Relaxed point defects in Bi7Ta3O18 (C2/m)

Each is one defect in a periodic cell, named by the atoms that it adds and removes. Nearby atoms may have rearranged, and its site needn't be the most stable one. Unless it was free, the lattice is the bulk crystal's, which may come from another functional.

Zr in place of one Bi atom (Bi27O72Ta12Zr, charge +1), loosely relaxed in r2SCAN:
112
Lattice="0.4301 -7.6121 -6.6462 0.4301 7.6121 -6.6462 16.145 -3.8061 0.0061" pbc="T T T"
Ta 8.867 -1.905 -13.25
O 10.746 -2.247 -12.687
Bi 2.494 -0.001 -12.386
O 4.595 -0.001 -12.221
Bi 12.155 -3.81 -12.069
O 8.343 -1.554 -11.347
O 3.108 -2.171 -11.141
Bi 5.436 -1.873 -11.037
O 13.022 -1.607 -10.941
Ta 15.049 -5.699 -10.753
Ta 15.06 -1.908 -10.754
O 14.614 -3.801 -10.369
O 6.521 -3.871 -10.119
Bi 8.781 -3.815 -10.117
O 11.315 -3.803 -10.01
O 0.696 -1.66 -10.017
O 0.701 1.662 -10.019
O 10.861 0.001 -9.915
O 6.065 0 -9.837
Bi 8.627 0 -9.779
O 2.965 0 -9.326
Ta 2.424 -1.901 -9.166
Ta 2.43 1.9 -9.164
O 4.486 -5.396 -9.048
Bi 12.064 -5.694 -8.908
O 4.47 -2.066 -8.86
Bi 12.082 -1.905 -8.908
Bi 12.066 1.907 -8.9
O 4.471 2.066 -8.862
O 14.42 -5.991 -8.753
O 2.227 -3.81 -8.831
O 14.423 -1.616 -8.755
O 14.397 1.617 -8.75
O 2.228 3.81 -8.831
O 8.875 -5.348 -8.505
O 8.815 -2.273 -8.5
O 8.805 2.277 -8.499
Bi 5.697 -3.84 -7.908
Zr 5.274 -0.002 -7.904
Bi 5.701 3.843 -7.903
O 12.895 -3.809 -7.742
Bi 14.995 -3.803 -7.637
O 2.208 -6.109 -7.382
O 2.207 6.111 -7.382
Bi 14.821 -7.599 -7.259
O 1.928 -1.607 -7.335
Bi 14.825 -0.005 -7.254
O 1.93 1.608 -7.334
O 12.751 -7.596 -7.157
O 12.753 -0.005 -7.18
O 6.527 -6.041 -7.122
O 6.539 -1.404 -7.149
O 6.532 1.406 -7.145
O 8.943 -7.611 -6.85
O 9.005 0.002 -6.814
Ta 8.436 -5.704 -6.605
Ta 8.429 -1.895 -6.61
Ta 8.426 1.897 -6.609
O 7.924 -3.794 -6.332
O 7.917 3.797 -6.334
O 4.301 -3.861 -6.144
O 4.14 -0.003 -6.113
O 4.302 3.864 -6.144
O 14.897 -9.895 -5.959
O 10.319 -5.364 -6.04
Bi 2.226 -3.822 -6.015
O 10.303 -2.232 -6.024
O 10.294 2.238 -6.019
O 14.889 2.288 -5.96
Bi 2.225 3.815 -6.013
O 14.874 -5.325 -5.947
O 14.86 -2.275 -5.95
Bi 2.068 -0.002 -5.757
Bi 11.26 -7.61 -5.416
Bi 11.724 -3.8 -5.427
Bi 11.246 0.002 -5.427
O 7.915 -6.055 -4.7
O 7.848 -1.566 -4.706
O 7.832 1.568 -4.706
O 2.663 -2.184 -4.584
O 2.66 2.182 -4.583
O 14.896 -7.614 -4.469
O 2.681 -5.441 -4.495
Bi 5.116 -1.93 -4.455
O 14.891 0.009 -4.474
Bi 5.132 1.924 -4.455
Bi 5.009 -5.741 -4.392
O 12.583 -6.002 -4.286
O 12.579 -1.61 -4.279
O 12.588 1.619 -4.289
Ta 14.614 -5.71 -4.097
Ta 14.605 -1.895 -4.094
O 14.208 -3.803 -3.707
Bi 8.348 -3.795 -3.474
O 6.088 -3.741 -3.473
O 10.886 -3.801 -3.364
O 0.247 -1.72 -3.333
O 5.653 0 -3.321
O 10.398 0.004 -3.301
O 0.242 1.725 -3.33
Bi 8.171 -0.001 -3.122
O 2.471 0 -2.976
Ta 2.037 -1.902 -2.609
Ta 2.036 1.902 -2.613
O 4.055 -2.214 -2.402
Bi 11.616 -1.907 -2.256
O 13.966 -1.608 -2.1
O 8.443 -2.259 -1.859
Bi 4.751 0.001 -1.239
O 12.46 -3.797 -1.093
Bi 14.556 -3.799 -1.008
O 6.095 -1.571 -0.476

Zr in place of one Bi atom (Bi27O72Ta12Zr, charge -1), loosely relaxed in r2SCAN:
112
Lattice="0.4301 -7.6121 -6.6462 0.4301 7.6121 -6.6462 16.145 -3.8061 0.0061" pbc="T T T"
Ta 8.918 -1.9 -13.278
O 10.787 -2.309 -12.75
Bi 2.573 0.168 -12.381
O 4.681 0.243 -12.193
Bi 12.167 -3.84 -11.937
O 3.127 -2.1 -11.332
O 8.476 -1.561 -11.327
Bi 5.486 -1.836 -11.091
O 12.944 -1.652 -10.899
Ta 14.935 -5.749 -10.682
Ta 14.974 -1.924 -10.708
O 14.532 -3.832 -10.331
Bi 8.732 -3.716 -10.182
O 0.686 -1.603 -10.194
O 6.519 -3.785 -10.139
O 16.749 -2.116 -9.972
O 6.193 0.167 -9.974
O 11.242 -3.752 -9.93
O 10.895 -0.018 -9.774
Bi 8.646 -0.003 -9.746
O 2.868 0.073 -9.68
Ta 2.393 -1.816 -9.39
Ta 2.377 1.97 -9.26
O 4.455 -5.453 -9.114
O 2.147 -3.767 -9.091
O 4.442 -2.072 -9.111
Bi 12.026 1.928 -8.881
O 4.38 2.271 -8.945
O 2.091 3.855 -8.877
Bi 12.049 -1.875 -8.782
O 14.626 -6.028 -8.707
O 14.355 -1.612 -8.723
O 14.413 1.588 -8.728
Bi 11.524 -5.627 -8.634
O 9.233 -5.363 -8.578
O 8.803 -2.212 -8.543
O 9.023 2.248 -8.417
Bi 5.207 -0.008 -7.871
Bi 5.766 3.784 -7.85
Bi 5.38 -3.785 -7.75
O 12.839 -3.831 -7.653
Bi 14.933 -3.89 -7.634
O 2.247 -6.047 -7.477
O 2.068 -1.502 -7.514
O 2.278 6.199 -7.471
O 6.789 -6.139 -7.396
O 2.126 1.529 -7.416
Bi 14.807 -7.597 -7.184
Bi 14.807 -0.009 -7.183
O 12.686 -7.656 -7.116
O 12.74 -0.027 -7.078
O 6.528 1.61 -7.109
O 6.489 -1.601 -7.022
O 9.076 -7.664 -6.946
O 8.89 -0.014 -6.822
Ta 8.517 -5.728 -6.677
Ta 8.462 -1.942 -6.611
Ta 8.452 1.892 -6.581
O 10.575 -5.407 -6.365
O 8.075 -3.864 -6.367
Bi 2.369 -3.668 -6.409
O 7.936 3.804 -6.306
O 10.359 -2.28 -6.157
Bi 2.264 3.845 -6.087
O 4.333 3.8 -6.079
O 14.793 2.225 -5.954
O 14.831 -9.949 -5.902
O 14.793 -5.375 -5.937
O 14.84 -2.307 -5.914
O 10.23 2.221 -5.812
O 4.193 -0.093 -5.686
Bi 2.082 0.025 -5.702
O 5.109 -4.355 -5.566
Bi 11.266 -7.635 -5.352
Bi 11.792 -3.791 -5.388
Bi 11.288 0.021 -5.286
O 8.336 -6.116 -4.784
O 2.743 -2.204 -4.67
O 7.999 -1.639 -4.687
O 7.722 1.534 -4.674
O 2.503 2.176 -4.681
O 2.681 -5.371 -4.565
Bi 5 -1.948 -4.505
O 14.869 -0.027 -4.456
O 14.776 -7.634 -4.446
Bi 5.272 1.915 -4.439
O 12.528 -6.015 -4.253
O 12.558 1.562 -4.274
Zr 4.808 -5.691 -4.199
O 12.54 -1.61 -4.237
Ta 14.584 -1.925 -4.059
Ta 14.603 -5.721 -4.049
O 14.113 -3.833 -3.708
Bi 8.34 -3.893 -3.47
O 0.254 -1.7 -3.422
O 10.841 -3.854 -3.344
O 16.319 -2.173 -3.286
O 5.706 -0.067 -3.29
O 6.188 -4.284 -3.242
O 10.392 -0.004 -3.184
Bi 8.134 -0.088 -3.118
O 2.421 0.007 -3.123
Ta 2.021 1.929 -2.716
Ta 2.063 -1.881 -2.648
O 4.05 -2.225 -2.428
Bi 11.655 -1.88 -2.151
O 13.932 -1.606 -2.071
O 8.327 -2.32 -1.884
Bi 4.805 0.007 -1.245
O 12.439 -3.802 -1.031
Bi 14.533 -3.854 -0.905
O 6.134 -1.499 -0.379

Zr in place of one Bi atom (Bi27O72Ta12Zr, atomic moments summing to 0.7 μB), loosely relaxed in r2SCAN:
112
Lattice="0.4301 -7.6121 -6.6462 0.4301 7.6121 -6.6462 16.145 -3.8061 0.0061" pbc="T T T"
Ta 8.89 -1.901 -13.272
O 10.767 -2.299 -12.771
Bi 2.539 0.079 -12.381
O 4.65 0.222 -12.189
Bi 12.16 -3.837 -11.963
O 3.151 -2.094 -11.313
O 8.464 -1.547 -11.334
Bi 5.479 -1.783 -11.115
O 12.94 -1.639 -10.902
Ta 14.949 -5.741 -10.68
Ta 14.958 -1.917 -10.705
O 14.531 -3.829 -10.334
Bi 8.779 -3.718 -10.187
O 0.69 -1.634 -10.137
O 6.558 -3.815 -10.04
O 6.145 0.213 -10
O 11.254 -3.758 -9.937
O 16.713 -2.138 -9.905
O 10.883 0.001 -9.786
Bi 8.652 0.011 -9.75
O 2.88 0.051 -9.636
Ta 2.401 -1.844 -9.322
Ta 2.335 1.928 -9.218
O 4.488 -5.438 -9.084
O 2.171 -3.784 -9.068
O 4.466 -2.126 -9.08
O 4.37 2.257 -8.959
Bi 12.041 1.928 -8.874
O 2.108 3.835 -8.862
Bi 12.036 -1.878 -8.768
O 14.573 -6.02 -8.707
O 14.331 -1.614 -8.714
O 14.412 1.598 -8.72
Bi 11.56 -5.618 -8.645
O 9.246 -5.358 -8.596
O 8.873 -2.219 -8.558
O 8.906 2.259 -8.448
Bi 5.611 -3.801 -7.912
Bi 5.203 -0.015 -7.873
Bi 5.766 3.79 -7.891
Bi 14.928 -3.874 -7.633
O 12.828 -3.819 -7.645
O 2.255 -6.059 -7.45
O 2.087 -1.49 -7.474
O 6.764 -6.075 -7.384
O 2.124 1.525 -7.368
O 2.283 6.17 -7.447
Bi 14.809 -7.588 -7.202
Bi 14.809 -0.006 -7.185
O 12.709 -7.662 -7.105
O 6.547 -1.578 -7.096
O 12.741 -0.013 -7.082
O 6.491 1.61 -7.078
O 9.026 -7.657 -6.975
O 8.91 0 -6.85
Ta 8.548 -5.719 -6.687
Ta 8.494 -1.921 -6.63
Ta 8.432 1.897 -6.581
O 10.574 -5.396 -6.375
O 8.037 -3.853 -6.405
O 7.916 3.807 -6.298
Bi 2.443 -3.815 -6.245
O 10.377 -2.287 -6.166
Bi 2.299 3.826 -6.067
O 4.383 3.835 -6.144
O 14.841 -9.941 -5.894
O 14.805 -5.368 -5.928
O 14.846 -2.306 -5.915
O 10.224 2.235 -5.855
O 14.832 2.234 -5.942
O 4.634 -4.266 -5.7
O 4.213 -0.086 -5.666
Bi 2.089 -0.005 -5.68
Bi 11.802 -3.786 -5.377
Bi 11.275 -7.634 -5.346
Bi 11.309 0.031 -5.288
O 8.356 -6.102 -4.796
O 8.025 -1.629 -4.709
O 7.728 1.521 -4.688
O 2.598 2.178 -4.652
O 2.737 -2.204 -4.645
O 2.601 -5.431 -4.524
Bi 5.022 -1.957 -4.483
O 14.861 -0.022 -4.456
Bi 5.285 1.868 -4.469
O 14.799 -7.632 -4.424
O 12.56 1.579 -4.288
O 12.538 -6.02 -4.246
Zr 4.742 -5.675 -4.204
O 12.551 -1.615 -4.242
Ta 14.608 -1.922 -4.06
Ta 14.61 -5.718 -4.045
O 14.129 -3.827 -3.695
O 6.099 -4.241 -3.49
Bi 8.334 -3.88 -3.493
O 0.261 -1.697 -3.401
O 10.808 -3.853 -3.345
O 16.357 -2.159 -3.313
O 5.714 -0.063 -3.29
O 10.411 -0.005 -3.173
Bi 8.163 -0.091 -3.119
O 2.449 -0.002 -3.076
Ta 2.049 1.925 -2.696
Ta 2.061 -1.9 -2.636
O 4.062 -2.224 -2.423
Bi 11.672 -1.877 -2.16
O 13.952 -1.599 -2.072
O 8.238 -2.315 -1.9
Bi 4.802 0.026 -1.247
O 12.448 -3.799 -1.032
Bi 14.54 -3.848 -0.903
O 6.083 -1.515 -0.338

Zr in place of one Bi atom (Bi27O72Ta12Zr, charge +1), loosely relaxed in HSE06:
112
Lattice="0.4301 -7.6121 -6.6462 0.4301 7.6121 -6.6462 16.145 -3.8061 0.0061" pbc="T T T"
O 10.627 -2.308 -12.638
Bi 2.57 -0.084 -12.327
O 4.658 0.238 -12.242
Bi 12.126 -3.814 -12.016
Bi 5.971 -1.631 -11.331
O 8.196 -1.521 -11.286
O 3.004 -2.146 -11.243
O 12.982 -1.62 -10.919
Ta 15.058 -5.702 -10.724
Ta 14.98 -1.899 -10.744
O 14.605 -3.804 -10.384
O 6.568 -3.816 -10.059
Bi 8.799 -3.809 -10.062
O 6.17 0.305 -10.089
O 16.777 -5.538 -9.963
O 11.343 -3.803 -9.984
O 16.743 -2.086 -9.938
O 10.891 0.004 -9.855
Bi 8.697 0.118 -9.679
O 2.832 0.003 -9.609
Ta 2.493 -1.915 -9.247
Ta 2.343 1.895 -9.199
O 4.495 -5.422 -9.011
O 4.399 2.216 -9.048
Bi 12.069 -5.699 -8.875
O 2.181 -3.821 -8.888
Bi 12.062 -1.889 -8.87
Bi 12.112 1.948 -8.903
O 2.173 3.809 -8.869
O 14.368 -6.006 -8.751
O 4.387 -2.215 -8.833
O 14.425 1.617 -8.756
O 14.365 -1.603 -8.745
O 8.885 -5.357 -8.512
O 8.902 -2.295 -8.492
O 8.8 2.241 -8.498
Bi 5.692 -3.753 -7.949
Bi 5.241 -0.012 -7.9
Bi 5.731 3.722 -7.913
O 12.89 -3.816 -7.71
Bi 14.974 -3.809 -7.603
O 2.196 -6.086 -7.409
O 2.057 -1.532 -7.401
O 2.12 1.483 -7.373
O 2.314 6.102 -7.405
Bi 14.796 -7.6 -7.258
Bi 14.814 -0.006 -7.253
O 12.741 -7.612 -7.124
O 6.581 -1.56 -7.144
O 12.762 0.013 -7.142
O 6.478 1.61 -7.081
O 6.611 -6.108 -7.02
O 8.914 0.014 -6.869
O 8.927 -7.654 -6.843
Ta 8.486 -5.715 -6.637
Ta 8.493 -1.905 -6.609
Ta 8.426 1.914 -6.554
Ta 8.428 5.691 -6.613
O 8.061 -3.825 -6.286
O 7.858 3.79 -6.287
O 10.474 -5.421 -6.231
O 4.396 3.764 -6.212
Bi 2.283 -3.911 -6.087
O 10.392 -2.214 -6.118
O 4.356 -4.151 -6.006
O 14.877 -2.273 -5.956
O 10.272 2.272 -6.015
Bi 2.32 3.834 -6.012
O 14.864 -9.88 -5.946
O 14.891 -5.337 -5.945
O 14.905 2.284 -5.944
Bi 2.073 -0.082 -5.744
O 4.185 -0.085 -5.704
Bi 11.285 -7.532 -5.382
Bi 11.731 -3.809 -5.448
Bi 11.31 0.008 -5.364
O 8.318 -6.009 -4.651
O 8 -1.577 -4.715
O 7.894 1.517 -4.698
O 2.692 -2.217 -4.631
O 2.713 2.24 -4.561
O 14.842 -7.612 -4.468
O 2.598 -5.434 -4.524
Bi 5.004 -1.832 -4.455
O 14.828 0 -4.484
Bi 5.086 1.96 -4.418
O 12.581 -6.007 -4.284
Zr 4.746 -5.65 -4.318
O 12.579 -1.613 -4.292
O 12.555 1.637 -4.291
Ta 14.647 -5.703 -4.083
Ta 14.624 -1.902 -4.098
O 6.037 -4.224 -3.719
O 14.206 -3.806 -3.736
Bi 8.26 -3.93 -3.546
O 10.846 -3.817 -3.38
O 0.274 -1.728 -3.371
O 0.244 1.718 -3.371
O 5.706 -0.011 -3.286
O 10.448 -0.044 -3.254
Bi 8.19 -0.044 -3.159
O 2.436 -0.005 -3.002
Ta 2.072 -1.918 -2.617
Ta 2.022 1.904 -2.621
O 4.065 -2.213 -2.452
Bi 11.674 -1.921 -2.291
O 13.967 -1.591 -2.122
O 8.064 -2.287 -1.821
Bi 4.757 0.089 -1.225
O 12.491 -3.805 -1.11
Bi 14.566 -3.805 -0.929
O 5.928 -1.539 -0.163

Zr in place of one Bi atom (Bi27O72Ta12Zr, atomic moments summing to 0.7 μB), relaxed in HSE06:
112
Lattice="0.4301 -7.6121 -6.6462 0.4301 7.6121 -6.6462 16.145 -3.8061 0.0061" pbc="T T T"
Ta 8.87 -1.92 -13.25
O 10.65 -2.3 -12.647
Bi 2.598 -0.013 -12.318
O 4.689 0.255 -12.223
Bi 12.138 -3.823 -12.01
Bi 5.951 -1.62 -11.33
O 8.212 -1.533 -11.298
O 3.034 -2.115 -11.243
O 12.965 -1.625 -10.928
Ta 15.043 -5.705 -10.73
Ta 14.98 -1.902 -10.742
O 14.567 -3.804 -10.401
Bi 8.776 -3.819 -10.062
O 6.218 0.27 -10.082
O 16.766 -5.488 -10.018
O 6.557 -3.831 -10.033
O 11.332 -3.809 -9.985
O 16.745 -2.097 -9.969
O 10.893 -0.006 -9.856
Bi 8.688 0.11 -9.7
O 2.839 0.018 -9.626
Ta 2.47 -1.896 -9.258
Ta 2.355 1.919 -9.227
O 4.451 -5.415 -9.001
O 2.108 -3.814 -9.022
O 4.393 2.236 -9.022
Bi 12.042 -5.701 -8.863
Bi 12.049 -1.895 -8.876
Bi 12.091 1.947 -8.906
O 2.147 3.822 -8.889
O 14.375 -5.999 -8.75
O 4.334 -2.203 -8.776
O 14.357 -1.602 -8.758
O 14.414 1.607 -8.764
O 8.953 -5.37 -8.524
O 8.898 -2.286 -8.501
O 8.885 2.236 -8.486
Bi 5.646 -3.771 -7.858
Bi 5.249 -0.019 -7.896
Bi 5.734 3.731 -7.909
O 12.884 -3.824 -7.715
Bi 14.971 -3.837 -7.611
O 2.153 -6.09 -7.443
O 1.942 -1.505 -7.442
O 2.114 1.496 -7.404
O 2.315 6.117 -7.414
Bi 14.804 -0.012 -7.255
Bi 14.816 -7.603 -7.229
O 12.74 -7.619 -7.125
O 6.642 -6.107 -7.132
O 6.57 -1.581 -7.126
O 12.754 0.002 -7.134
O 6.523 1.599 -7.102
O 8.939 -7.661 -6.858
O 8.917 0 -6.867
Ta 8.495 -5.715 -6.653
Ta 8.495 -1.914 -6.613
Ta 8.443 1.907 -6.559
O 8.03 -3.835 -6.324
O 7.902 3.784 -6.281
O 10.476 -5.411 -6.243
Bi 2.262 -3.83 -6.159
O 4.383 3.781 -6.154
O 10.381 -2.243 -6.123
O 14.839 -9.881 -5.952
O 14.864 -5.346 -5.951
O 14.853 -2.279 -5.965
O 10.301 2.25 -6.019
O 14.866 2.271 -5.956
Bi 2.32 3.867 -5.995
Bi 2.087 -0.054 -5.758
O 4.194 -0.116 -5.758
O 4.671 -4.149 -5.726
Bi 11.288 -7.551 -5.386
Bi 11.742 -3.816 -5.443
Bi 11.299 0.01 -5.36
O 8.292 -6.028 -4.683
O 8.015 -1.589 -4.715
O 7.931 1.513 -4.697
O 2.643 -5.423 -4.55
O 2.713 -2.186 -4.643
O 2.708 2.213 -4.585
O 14.796 -7.613 -4.47
Bi 4.988 -1.913 -4.484
O 14.827 -0.005 -4.476
Bi 5.069 1.983 -4.393
O 12.563 -6.002 -4.288
Zr 4.773 -5.62 -4.298
O 12.571 -1.61 -4.289
O 12.539 1.623 -4.288
Ta 14.64 -5.705 -4.078
Ta 14.611 -1.909 -4.108
O 14.175 -3.814 -3.746
O 6.107 -4.222 -3.486
Bi 8.278 -3.913 -3.5
O 10.875 -3.816 -3.37
O 0.265 -1.717 -3.381
O 0.229 1.668 -3.406
O 5.713 0.003 -3.272
Bi 8.175 -0.046 -3.162
O 10.445 -0.048 -3.243
O 2.44 -0.005 -3.019
Ta 2.069 -1.907 -2.619
Ta 1.994 1.907 -2.637
O 4.057 -2.241 -2.449
Bi 11.682 -1.914 -2.276
O 13.973 -1.603 -2.12
O 8.075 -2.306 -1.821
Bi 4.771 0.073 -1.264
O 12.485 -3.81 -1.098
Bi 14.561 -3.804 -0.925
O 5.949 -1.522 -0.162

Zr in place of one Bi atom (Bi27O72Ta12Zr, charge -1), relaxed in HSE06:
112
Lattice="0.4301 -7.6121 -6.6462 0.4301 7.6121 -6.6462 16.145 -3.8061 0.0061" pbc="T T T"
O 10.912 -2.259 -12.916
Bi 2.439 0.078 -12.365
O 4.487 -0.098 -12.088
Bi 12.178 -3.803 -12.045
O 8.745 -1.568 -11.323
O 3.077 -2.271 -11.19
Bi 5.329 -1.888 -11.01
O 12.966 -1.657 -10.919
Ta 14.935 -5.725 -10.677
Ta 14.997 -1.905 -10.729
O 14.597 -3.808 -10.304
Bi 8.736 -3.693 -10.141
O 0.672 -1.68 -10.112
O 11.258 -3.752 -10.037
O 16.781 -2.059 -10.009
O 6.076 0.109 -9.977
O 6.519 -3.865 -9.934
Bi 8.684 -0.003 -9.802
O 10.861 0.097 -9.837
O 2.785 0.037 -9.583
Ta 2.365 -1.863 -9.267
Ta 2.377 1.944 -9.209
O 4.43 -5.374 -8.989
O 4.389 -2.084 -8.997
Bi 11.896 1.952 -8.958
O 2.137 -3.786 -8.869
O 4.359 2.197 -8.874
Bi 11.605 -5.603 -8.8
Bi 12.093 -1.885 -8.817
O 2.119 3.837 -8.845
O 14.571 -5.998 -8.689
O 14.363 -1.569 -8.744
O 14.435 1.628 -8.7
O 9.422 -5.304 -8.624
O 8.87 -2.157 -8.577
O 8.972 2.282 -8.498
Bi 5.665 3.722 -7.956
O 7.131 -6.147 -7.82
Bi 5.244 -0.009 -7.818
Bi 5.481 -3.839 -7.655
O 12.841 -3.72 -7.687
Bi 5.359 -7.351 -7.624
Bi 14.92 -3.878 -7.612
O 2.192 -6.108 -7.391
O 2.035 -1.512 -7.396
O 2.059 1.543 -7.37
O 2.072 6.154 -7.38
O 12.703 -7.743 -7.16
Bi 14.814 -7.58 -7.204
Bi 14.783 0.024 -7.221
O 6.573 1.652 -7.191
O 12.731 -0.052 -7.102
O 6.587 -1.532 -7.037
O 9.208 -7.653 -6.94
O 8.956 0.021 -6.888
Ta 8.489 -9.491 -6.656
Ta 8.645 -5.707 -6.717
Ta 8.501 -1.892 -6.631
Ta 8.478 1.921 -6.601
O 8.105 -3.839 -6.445
O 10.607 -5.407 -6.328
O 8.042 3.831 -6.299
Bi 2.403 -3.681 -6.242
O 10.415 -2.265 -6.216
O 4.301 3.794 -6.186
O 5.264 -5.528 -6.141
O 10.332 2.228 -5.993
Bi 2.237 3.766 -6.033
O 14.835 -9.933 -5.906
O 14.746 -5.344 -5.922
O 14.876 -2.293 -5.901
O 14.77 2.271 -5.93
Bi 2.025 0.003 -5.676
O 4.122 -0.046 -5.642
Bi 11.258 -7.679 -5.419
Bi 11.759 -3.776 -5.406
Bi 11.313 0.037 -5.332
O 8.256 -6.112 -4.881
O 8.134 -1.576 -4.721
O 7.86 1.531 -4.746
O 2.655 -2.105 -4.588
O 2.603 2.197 -4.559
O 2.76 -5.403 -4.523
O 14.842 0.001 -4.451
O 14.766 -7.61 -4.445
Bi 4.872 -1.757 -4.369
Zr 4.81 -5.844 -4.261
O 12.56 1.576 -4.256
Bi 5.123 1.962 -4.28
O 12.542 -5.984 -4.209
O 12.56 -1.602 -4.246
Ta 14.574 -1.896 -4.082
Ta 14.567 -5.71 -4.036
O 14.176 -3.799 -3.678
O 5.943 -4.271 -3.548
Bi 8.277 -3.867 -3.488
O 10.667 -3.925 -3.459
O 0.228 -1.714 -3.384
O 16.333 -2.077 -3.282
O 5.598 -0.02 -3.279
Bi 8.156 -0.001 -3.158
O 10.393 0.097 -3.21
O 2.372 0.024 -2.986
Ta 1.986 -1.867 -2.55
Ta 1.97 1.919 -2.603
O 3.964 -2.207 -2.361
Bi 11.705 -1.802 -2.109
O 13.943 -1.554 -2.082
O 8.223 -2.302 -1.914
O 12.429 -3.73 -1.115
Bi 14.504 -3.871 -0.939
O 6.213 -1.35 -0.202

V in place of one Bi atom (Bi27O72Ta12V, charge +2), loosely relaxed in HSE06:
112
Lattice="0.4301 -7.6121 -6.6462 0.4301 7.6121 -6.6462 16.145 -3.8061 0.0061" pbc="T T T"
O 10.784 -2.332 -12.775
Bi 2.496 0.106 -12.396
O 4.587 0.268 -12.099
Bi 12.164 -3.842 -11.929
O 8.517 -1.508 -11.397
O 3.167 -2.201 -11.235
Bi 5.398 -1.915 -11.054
O 12.967 -1.622 -10.904
Ta 14.957 -5.729 -10.671
Ta 14.964 -1.9 -10.699
V 5.006 1.491 -10.69
O 14.582 -3.812 -10.303
O 6.533 -3.806 -10.156
Bi 8.812 -3.685 -10.181
O 0.698 -1.719 -10.072
O 5.997 0.179 -9.961
O 11.238 -3.712 -9.941
O 16.765 -2.083 -9.942
Bi 8.699 0.033 -9.816
O 10.867 -0.027 -9.754
O 2.85 0.025 -9.652
Ta 2.387 -1.854 -9.249
Ta 2.354 1.921 -9.215
O 4.417 2.104 -9.074
O 4.482 -5.407 -8.989
O 4.505 -2.171 -9.031
O 2.211 -3.775 -8.875
Bi 12.081 1.899 -8.84
O 2.201 3.816 -8.83
O 14.533 -5.991 -8.693
Bi 12.05 -1.868 -8.736
O 14.355 -1.596 -8.698
O 14.376 1.602 -8.702
Bi 11.528 -5.588 -8.616
O 9.266 -5.318 -8.606
O 8.747 -2.176 -8.608
O 8.858 2.262 -8.457
Bi 5.648 -3.798 -7.949
Bi 5.8 3.987 -7.833
Bi 5.244 -0.035 -7.738
Bi 14.92 -3.875 -7.597
O 12.834 -3.769 -7.569
O 6.839 -6.099 -7.381
O 2.201 -5.993 -7.366
O 2.043 -1.459 -7.431
O 2.194 1.524 -7.363
O 2.251 6.159 -7.363
Bi 14.771 -7.564 -7.234
Bi 14.794 -0.014 -7.179
O 12.681 -7.711 -7.13
O 12.719 0.048 -7.108
O 9.038 -7.658 -7.007
O 6.447 1.61 -6.964
O 6.571 -1.56 -6.92
O 8.882 0.029 -6.892
Ta 8.58 -5.703 -6.686
Ta 8.554 -9.504 -6.635
Ta 8.544 -1.901 -6.642
Ta 8.44 1.911 -6.603
O 10.648 -5.419 -6.444
O 8.157 -3.834 -6.387
O 4.163 -3.44 -6.359
O 10.489 -2.265 -6.423
O 7.862 3.831 -6.384
O 4.457 3.946 -6.204
Bi 2.178 -3.848 -6.112
Bi 2.332 3.818 -6.051
O 14.845 -9.929 -5.877
O 14.823 -5.358 -5.894
O 14.881 -2.272 -5.893
O 14.865 2.274 -5.907
O 10.184 2.274 -5.843
Bi 2.046 0.05 -5.689
O 4.163 -0.178 -5.642
Bi 11.759 -3.749 -5.434
Bi 11.312 -7.606 -5.296
Bi 11.354 0.045 -5.249
O 8.551 -6.081 -4.806
O 8.378 -1.636 -4.698
O 7.731 1.546 -4.672
O 2.617 -2.193 -4.564
Bi 4.811 -2.006 -4.607
O 2.563 2.212 -4.609
O 2.683 -5.4 -4.549
O 5.624 -4.994 -4.493
Bi 5.495 1.816 -4.511
O 14.809 -7.616 -4.407
O 14.816 -0.005 -4.44
O 12.581 1.612 -4.34
O 12.54 -6.02 -4.221
O 12.535 -1.615 -4.242
Ta 14.608 -5.708 -4.024
Ta 14.632 -1.914 -4.042
O 14.165 -3.811 -3.688
Bi 8.44 -3.851 -3.461
O 10.558 -3.897 -3.458
O 0.232 -1.729 -3.305
O 5.742 -0.04 -3.293
O 0.222 1.726 -3.287
Bi 8.242 -0.141 -3.094
O 10.464 0.047 -3.112
O 2.409 0.025 -2.959
Ta 2.031 -1.876 -2.556
Ta 2.082 1.958 -2.646
O 4.024 -2.195 -2.39
Bi 11.695 -1.799 -2.124
O 13.928 -1.552 -2.081
O 8.442 -2.278 -1.92
Bi 4.867 0.063 -1.301
O 12.435 -3.802 -1.084
Bi 14.524 -3.846 -0.87
O 6.12 -1.616 -0.51
